Relaxed structures: I41/amd YVO4(110) on Pmn21 Cu2HgSiS4(110)

2 cells of YVO4(110) on 1 of Cu2HgSiS4(110), with [001] along [001]; the film is strained by −0.5% and −1.1% in the plane and +1.1% along its normal. The learned potential PET-MAD placed the film on the substrate, for up to three pairs of terminations. DFT then relaxed up to 6 Å on each side of the interface, with the rest of the substrate held and the rest of the film rigid, and the same atoms of each slab alone.

The interface (20 Cu, 10 Hg, 64 O, 40 S, 10 Si, 16 V and 16 Y atoms), relaxed in r2SCAN+rVV10:
176
Lattice="6.249 0 0 0 9.9333 0 0 0 60.48" pbc="T T F"
S 2.653 6.354 7.889
Hg 0.293 6.778 8.405
S 5.318 8.932 8.385
Cu 3.236 8.271 8.882
S 2.356 3.084 9.002
Si 3.094 4.982 9.484
S 5.25 4.908 9.581
Cu 0.268 3.074 9.682
S 2.049 9.687 10.089
Si 6.173 9.505 10.255
S 5.309 1.482 10.627
Cu 3.021 1.746 10.697
S 2.293 5.674 11.379
Cu 0.012 5.895 11.397
Hg 3.151 8.056 11.836
S 5.701 8.095 11.817
Hg 0.061 2.349 12.849
S 2.575 2.302 12.858
Cu 3.132 4.486 13.153
S 5.402 4.717 13.221
Cu 0.008 8.818 13.902
S 2.277 8.924 14.118
Si 3.1 0.942 14.427
S 5.23 0.814 14.577
S 2.106 5.47 14.944
Si 6.225 5.343 15.095
S 5.402 7.294 15.404
Cu 3.132 7.399 15.62
S 2.277 1.568 16.3
Cu 0.008 1.798 16.369
Hg 3.166 3.953 16.736
S 5.702 3.997 16.683
Hg 0.042 8.116 17.684
S 2.578 8.071 17.737
Cu 3.132 0.337 18.052
S 5.402 0.568 18.12
Cu 0.008 4.669 18.8
S 2.277 4.775 19.017
Si 3.1 6.726 19.326
S 5.23 6.598 19.476
S 2.106 1.321 19.843
Si 6.225 1.194 19.994
S 5.402 3.145 20.303
Cu 3.132 3.25 20.519
S 2.277 7.352 21.199
Cu 0.008 7.583 21.268
Hg 3.166 9.737 21.635
S 5.702 9.782 21.582
S 2.578 3.922 22.636
Hg 0.042 3.967 22.583
Cu 3.132 6.121 22.951
S 5.402 6.352 23.019
Cu 0.008 0.52 23.699
S 2.277 0.626 23.916
Si 3.1 2.577 24.225
S 5.23 2.449 24.375
S 2.106 7.106 24.742
Si 6.225 6.978 24.892
S 5.402 8.929 25.202
Cu 3.132 9.034 25.418
S 2.277 3.203 26.098
Cu 0.008 3.434 26.167
Hg 3.188 5.566 26.475
S 5.704 5.635 26.493
Hg 0.026 9.777 27.492
S 2.568 9.752 27.499
Cu 3.157 2.002 27.878
S 5.418 2.227 27.946
Cu 6.16 6.272 28.666
S 2.196 6.455 28.707
Si 3.083 8.359 29.046
S 5.203 8.251 29.274
S 2.115 3.013 29.637
Cu 3.36 4.845 29.648
Si 6.226 2.938 29.819
S 5.447 4.837 30.3
S 2.227 8.985 30.892
Cu 0.006 9.348 30.932
Hg 3.364 1.272 31.002
S 5.811 1.606 31.457
O 6.203 8.17 32.705
O 3.198 2.902 32.818
O 0.862 4.563 32.951
O 3.9 9.788 33.236
Y 5.166 3.628 33.824
V 2.015 3.682 33.776
V 5.07 8.75 33.842
Y 1.958 8.684 33.924
O 3.992 7.587 34.56
O 0.926 2.641 34.654
O 3.119 4.614 34.728
O 6.211 9.512 34.898
O 4.65 2.11 35.397
O 5.6 5.18 35.435
O 1.507 7.055 35.356
O 2.444 0.226 35.529
V 0.421 6.157 36.329
Y 3.553 6.165 36.31
Y 0.434 1.227 36.369
V 3.554 1.22 36.364
O 5.585 7.119 37.222
O 4.628 0.337 37.332
O 2.479 2.183 37.259
O 1.512 5.27 37.281
O 3.062 7.751 37.936
O 6.203 2.783 37.962
O 4.038 4.635 37.966
O 0.898 9.607 37.991
Y 1.989 3.7 38.889
V 5.113 3.7 38.897
V 1.989 8.667 38.897
Y 5.114 8.666 38.889
O 4.017 2.788 39.836
O 6.212 4.612 39.836
O 0.892 7.755 39.836
O 3.087 9.579 39.836
O 5.579 0.306 40.483
O 1.526 2.13 40.487
O 2.455 5.273 40.483
O 4.651 7.096 40.487
V 0.427 1.216 41.424
Y 3.553 1.217 41.433
Y 0.428 6.183 41.433
V 3.552 6.183 41.424
O 1.513 0.328 42.385
O 5.589 2.102 42.387
O 4.637 5.294 42.385
O 2.464 7.069 42.387
O 3.075 2.812 43.014
O 0.9 4.585 43.014
O 6.2 7.779 43.014
O 4.025 9.552 43.014
V 1.989 3.7 43.976
Y 5.114 3.7 43.967
Y 1.989 8.666 43.967
V 5.113 8.667 43.976
O 0.892 2.788 44.915
O 3.087 4.612 44.915
O 4.017 7.755 44.915
O 6.212 9.579 44.915
O 2.455 0.306 45.562
O 4.651 2.13 45.565
O 5.579 5.273 45.562
O 1.526 7.096 45.565
Y 0.428 1.217 46.512
V 3.552 1.216 46.503
V 0.427 6.183 46.503
Y 3.553 6.183 46.512
O 4.635 0.293 47.437
O 2.468 2.137 47.442
O 1.51 5.259 47.437
O 5.592 7.103 47.442
O 6.202 2.779 48.121
O 4.02 4.614 48.118
O 3.078 7.746 48.121
O 0.895 9.581 48.118
V 5.115 3.703 49.036
V 1.991 8.669 49.036
Y 1.99 3.702 49.087
Y 5.114 8.669 49.087
O 6.198 4.657 49.946
O 3.074 9.624 49.946
O 4.031 2.755 49.955
O 0.907 7.722 49.955
O 5.605 0.21 50.747
O 2.481 5.176 50.747
O 1.506 2.231 50.751
O 4.631 7.198 50.751
Y 3.56 1.215 51.478
Y 0.435 6.182 51.478
V 0.431 1.22 51.699
V 3.555 6.187 51.699
O 1.664 0.45 52.562
O 5.446 1.981 52.576
O 4.788 5.416 52.562
O 2.322 6.948 52.576

The strained slab of I41/amd YVO4(110) alone (64 O, 16 V and 16 Y atoms), relaxed in r2SCAN+rVV10:
96
Lattice="6.249 0 0 0 9.9333 0 0 0 33.6" pbc="T T F"
O 3.229 2.971 6.929
O 0.111 7.946 6.926
O 0.762 4.485 6.982
O 3.891 9.462 6.985
V 1.991 3.693 7.829
V 5.118 8.662 7.828
Y 5.114 3.691 8.032
Y 1.992 8.659 8.03
O 0.928 2.649 8.748
O 4.051 7.613 8.741
O 3.047 4.667 8.824
O 6.17 9.633 8.829
O 4.644 2.142 9.546
O 1.521 7.108 9.544
O 2.468 0.242 9.578
O 5.592 5.21 9.577
Y 0.428 1.21 10.436
Y 3.553 6.177 10.433
V 3.553 1.21 10.476
V 0.429 6.177 10.475
O 4.632 0.31 11.421
O 2.467 2.145 11.385
O 1.508 5.276 11.419
O 5.593 7.112 11.384
O 6.195 2.776 12.07
O 4.033 4.623 12.079
O 3.07 7.743 12.07
O 0.908 9.591 12.081
Y 1.99 3.696 13.004
V 5.114 3.696 13.013
V 1.989 8.663 13.013
Y 5.114 8.662 13.004
O 4.018 2.784 13.952
O 6.212 4.609 13.952
O 0.893 7.751 13.952
O 3.088 9.575 13.952
O 5.58 0.302 14.599
O 1.527 2.126 14.602
O 2.455 5.269 14.599
O 4.652 7.092 14.602
V 0.428 1.213 15.54
Y 3.554 1.213 15.549
Y 0.429 6.179 15.549
V 3.552 6.179 15.54
O 1.513 0.324 16.501
O 5.59 2.098 16.503
O 4.638 5.29 16.501
O 2.465 7.065 16.503
O 3.076 2.809 17.13
O 0.901 4.581 17.129
O 6.2 7.775 17.13
O 4.025 9.548 17.129
V 1.989 3.696 18.092
Y 5.114 3.696 18.083
Y 1.99 8.662 18.083
V 5.114 8.663 18.092
O 0.893 2.784 19.031
O 3.088 4.609 19.031
O 4.018 7.751 19.031
O 6.212 9.575 19.031
O 2.455 0.302 19.677
O 4.652 2.126 19.681
O 5.58 5.269 19.677
O 1.527 7.092 19.681
Y 0.429 1.213 20.628
V 3.552 1.213 20.619
V 0.428 6.179 20.619
Y 3.554 6.179 20.628
O 4.636 0.289 21.553
O 2.468 2.133 21.558
O 1.511 5.256 21.553
O 5.593 7.099 21.558
O 6.203 2.775 22.236
O 4.02 4.61 22.234
O 3.078 7.742 22.236
O 0.896 9.577 22.234
Y 1.99 3.698 23.203
V 5.116 3.699 23.152
V 1.992 8.665 23.152
Y 5.115 8.665 23.203
O 4.032 2.752 24.07
O 6.199 4.653 24.062
O 0.907 7.718 24.07
O 3.074 9.62 24.062
O 5.606 0.206 24.863
O 1.507 2.227 24.867
O 2.481 5.173 24.863
O 4.631 7.194 24.867
Y 3.561 1.211 25.594
Y 0.436 6.178 25.594
V 0.431 1.217 25.815
V 3.556 6.183 25.815
O 1.664 0.446 26.677
O 5.447 1.977 26.691
O 4.789 5.412 26.677
O 2.322 6.944 26.691
